Relaxed structures: R-3 ZnPdF6(01-12) on R-3c LaAlO3(0001)

2 cells of ZnPdF6(01-12) on 2 of LaAlO3(0001), with [01-1-1] along [2-1-10]; the film is strained by +0.1% and −4.8% in the plane and +1.1% along its normal. The learned potential PET-MAD placed the film on the substrate, for up to three pairs of terminations. DFT then relaxed up to 6 Å on each side of the interface, with the rest of the substrate held and the rest of the film rigid, and the same atoms of each slab alone.

The interface (18 Al, 72 F, 18 La, 54 O, 12 Pd and 12 Zn atoms), relaxed in r2SCAN+rVV10:
186
Lattice="-2.6748 4.6329 0 -8.0244 -4.6329 0 0 0 56" pbc="T T F"
O -5.95 2.6 7.143
La -5.327 -2.929 7.404
O -6.594 -0.942 7.568
O -9.304 -0.268 7.707
Al -8.057 -1.295 8.585
Al -5.385 3.041 8.682
O -6.782 -2.535 9.542
O -2.523 -0.035 9.48
O -4.114 2.171 9.537
O -9.333 -2.216 9.567
O -4.148 -2.184 9.604
La -10.658 -0.005 9.561
La -5.385 -0.006 9.648
O -7.773 -0.012 9.816
Al -2.652 1.532 10.535
Al -5.378 -3.07 10.728
O -5.556 -1.486 11.73
O -3.944 0.643 11.72
O -2.798 3.088 11.721
La -8.071 -1.582 11.777
La -2.634 -1.514 11.819
O -9.307 0.681 11.805
O -1.303 0.866 11.76
O -6.605 1.007 11.833
Al 0 0.002 12.841
Al -5.362 0.017 12.85
O -7.874 -3.089 13.939
La -5.35 -3.089 13.939
O -9.437 -0.902 13.939
O -4.087 -0.902 13.939
O -6.762 -0.642 13.939
O -1.413 -0.642 13.939
O -5.199 1.544 13.939
La -2.675 1.544 13.939
Al -8.024 -1.544 15.028
Al -2.675 -1.544 15.028
O -6.612 -2.186 16.117
O -8.175 0 16.117
La -5.35 0 16.117
O -2.825 0 16.117
La 0 0 16.117
O -6.612 2.186 16.117
O -1.262 2.186 16.117
O -3.937 2.447 16.117
Al -5.35 -3.089 17.206
Al -2.675 1.544 17.206
O -6.762 -3.73 18.295
La -8.024 -1.544 18.295
O -5.199 -1.544 18.295
La -2.675 -1.544 18.295
O -6.762 0.642 18.295
O -1.413 0.642 18.295
O -4.087 0.902 18.295
O -2.524 3.089 18.295
Al -5.35 0 19.384
Al 0 0 19.384
O -8.175 -3.089 20.473
La -5.35 -3.089 20.473
O -6.612 -0.902 20.473
O -9.287 -0.642 20.473
O -3.937 -0.642 20.473
O -5.5 1.544 20.473
La -2.675 1.544 20.473
O -3.937 3.73 20.473
Al -8.017 -1.521 21.558
Al -2.665 -1.539 21.579
O -6.728 -2.384 22.638
La -5.362 -0.019 22.621
O -2.505 0.02 22.641
O -7.837 0.056 22.586
La -8.01 -4.597 22.656
O -4.05 -2.163 22.711
O -9.427 -2.143 22.671
O -4.094 2.171 22.698
Al -2.646 1.545 23.73
Al -5.345 -3.07 23.796
O -9.317 0.571 24.628
La -7.989 -1.469 24.805
O -5.486 -1.477 24.839
O -6.593 0.845 24.819
O -1.239 0.96 24.819
O -3.838 0.553 24.899
La -5.372 3.043 24.858
O -2.915 3.114 24.86
Al -5.326 0.06 25.832
Al -7.866 -4.512 25.905
F -7.693 -2.934 26.67
O -9.344 -0.875 26.9
La -2.61 1.777 26.873
O -5.079 1.432 26.961
O -1.276 -0.267 27.072
F -5.033 -1.175 27.299
F -7.683 0.934 28.386
F -7.162 -1.872 28.631
F -3.272 0.065 28.608
Zn -8.723 -0.767 28.753
Zn -5.15 1.243 28.864
Pd -1.381 -0.069 29.047
F -3.767 2.687 28.958
Pd -5.359 -1.962 29.147
F -1.459 1.857 29.108
F -10.251 0.065 29.573
F -6.244 2.556 29.797
F -5.682 -0.259 29.919
F -5.861 -2.738 30.793
F -8.093 -0.815 30.878
F -1.862 -0.158 30.928
F -4.061 1.513 30.958
F -8.281 -3.145 32.104
F -4.307 -0.852 32.132
F -6.348 1.01 32.122
F -2.321 3.321 32.081
Zn -5.181 -2.504 32.747
Pd -8.535 -1.348 32.681
Zn -1.153 -0.184 32.745
Pd -4.523 0.966 32.704
F -6.722 -1.405 33.308
F -8.746 0.461 33.286
F -2.71 0.912 33.308
F -4.734 2.778 33.286
F -9.056 -1.921 34.458
F -5.044 0.396 34.458
F -4.433 -2.331 34.569
F -0.42 -0.015 34.569
F -6.766 -2.849 35.715
F -2.754 -0.532 35.715
F -7.421 -0.082 35.736
F -3.409 2.234 35.736
Zn -8.301 -1.748 36.327
Zn -4.288 0.569 36.327
Pd -7.632 1.727 36.325
Pd -3.62 4.044 36.325
F -5.172 -1.096 36.912
F -9.835 -0.645 36.934
F -1.16 1.221 36.912
F -5.823 1.671 36.934
F -8.157 1.155 38.084
F -4.145 3.471 38.084
F -7.546 -1.572 38.194
F -3.534 0.745 38.194
F -5.867 0.227 39.34
F -1.855 2.543 39.34
F -7.859 -3.956 39.362
F -3.847 -1.639 39.362
Pd -8.071 -2.147 39.951
Pd -4.058 0.17 39.951
Zn -7.402 1.328 39.953
Zn -3.389 3.644 39.953
F -8.285 -0.337 40.537
F -4.273 1.98 40.537
F -6.261 -2.203 40.559
F -2.249 0.114 40.559
F -8.595 -2.719 41.709
F -4.583 -0.403 41.709
F -6.647 1.504 41.82
F -2.635 3.82 41.82
F -6.96 -0.88 42.987
F -8.98 0.986 42.966
F -2.948 1.436 42.987
F -4.968 3.302 42.966
Zn -7.821 -2.542 43.623
Zn -3.809 -0.225 43.623
Pd -7.174 0.926 43.565
Pd -3.162 3.242 43.565
F -4.705 -1.9 44.174
F -9.384 -1.465 44.206
F -0.693 0.416 44.174
F -5.371 0.852 44.206
F -7.758 0.314 45.288
F -3.745 2.631 45.288
F -7.077 -2.367 45.497
F -3.065 -0.051 45.497
F -5.404 -0.552 46.717
F -10.083 -0.167 46.711
F -1.392 1.764 46.717
F -6.071 2.15 46.711
Zn -7.028 0.473 47.093
Zn -3.015 2.79 47.093
Pd -7.593 -2.975 47.301
Pd -3.581 -0.659 47.301
F -5.771 -3.093 47.899
F -7.754 -1.152 47.914
F -1.759 -0.776 47.899
F -3.742 1.164 47.914
F -8.111 -3.541 48.995
F -4.099 -1.224 48.995

The strained slab of R-3 ZnPdF6(01-12) alone (72 F, 12 Pd and 12 Zn atoms), relaxed in r2SCAN+rVV10:
96
Lattice="-2.6748 4.6329 0 -8.0244 -4.6329 0 0 0 35.84" pbc="T T F"
F -4.898 -1.509 7.072
F -0.888 0.807 7.072
F -7.924 0.723 8.147
F -3.913 3.039 8.146
F -7.232 -1.981 8.181
F -3.221 0.334 8.18
Pd -5.405 -2.09 8.765
Pd -1.394 0.227 8.765
Zn -8.648 -0.903 8.974
Zn -4.636 1.414 8.974
F -10.265 0.126 9.337
F -6.252 2.444 9.338
F -5.589 -0.267 9.351
F -1.577 2.05 9.351
F -5.909 -2.699 10.567
F -1.898 -0.383 10.567
F -7.914 -0.751 10.777
F -3.902 1.565 10.777
F -8.293 -3.162 11.892
F -4.28 -0.846 11.892
F -6.287 1.026 11.864
F -2.275 3.342 11.864
Zn -5.176 -2.524 12.434
Zn -1.164 -0.207 12.434
Pd -8.499 -1.359 12.498
Pd -4.487 0.957 12.498
F -6.693 -1.419 13.091
F -8.717 0.447 13.069
F -2.681 0.898 13.091
F -4.705 2.763 13.069
F -9.027 -1.935 14.24
F -5.015 0.381 14.24
F -4.404 -2.345 14.351
F -0.392 -0.029 14.351
F -6.737 -2.863 15.497
F -2.725 -0.547 15.497
F -7.392 -0.097 15.518
F -3.38 2.22 15.518
Zn -8.272 -1.762 16.11
Zn -4.259 0.554 16.11
Pd -7.603 1.713 16.108
Pd -3.591 4.029 16.108
F -5.143 -1.11 16.694
F -9.806 -0.66 16.716
F -1.131 1.206 16.694
F -5.794 1.657 16.716
F -8.128 1.14 17.866
F -4.116 3.457 17.866
F -7.517 -1.586 17.977
F -3.505 0.73 17.977
F -7.83 -3.97 19.144
F -3.818 -1.654 19.144
F -5.838 0.212 19.122
F -1.826 2.529 19.122
Pd -8.042 -2.161 19.733
Pd -4.029 0.155 19.733
Zn -7.372 1.314 19.735
Zn -3.36 3.63 19.735
F -6.232 -2.217 20.342
F -8.256 -0.351 20.32
F -2.22 0.099 20.342
F -4.244 1.965 20.32
F -8.566 -2.733 21.491
F -4.554 -0.417 21.491
F -6.618 1.489 21.602
F -2.606 3.806 21.602
F -8.951 0.972 22.748
F -4.939 3.288 22.748
F -6.931 -0.895 22.769
F -2.919 1.422 22.769
Pd -7.145 0.911 23.347
Pd -3.133 3.228 23.347
Zn -7.792 -2.556 23.405
Zn -3.78 -0.24 23.405
F -4.676 -1.915 23.956
F -9.355 -1.479 23.988
F -0.664 0.402 23.956
F -5.343 0.837 23.988
F -7.729 0.3 25.071
F -3.716 2.616 25.071
F -7.048 -2.382 25.279
F -3.036 -0.065 25.279
F -5.375 -0.567 26.5
F -10.054 -0.181 26.493
F -1.363 1.75 26.5
F -6.042 2.135 26.493
Zn -6.999 0.459 26.875
Zn -2.986 2.775 26.875
Pd -7.564 -2.99 27.083
Pd -3.552 -0.673 27.083
F -5.742 -3.107 27.681
F -7.725 -1.167 27.696
F -1.73 -0.791 27.681
F -3.713 1.15 27.696
F -8.082 -3.555 28.778
F -4.07 -1.239 28.778
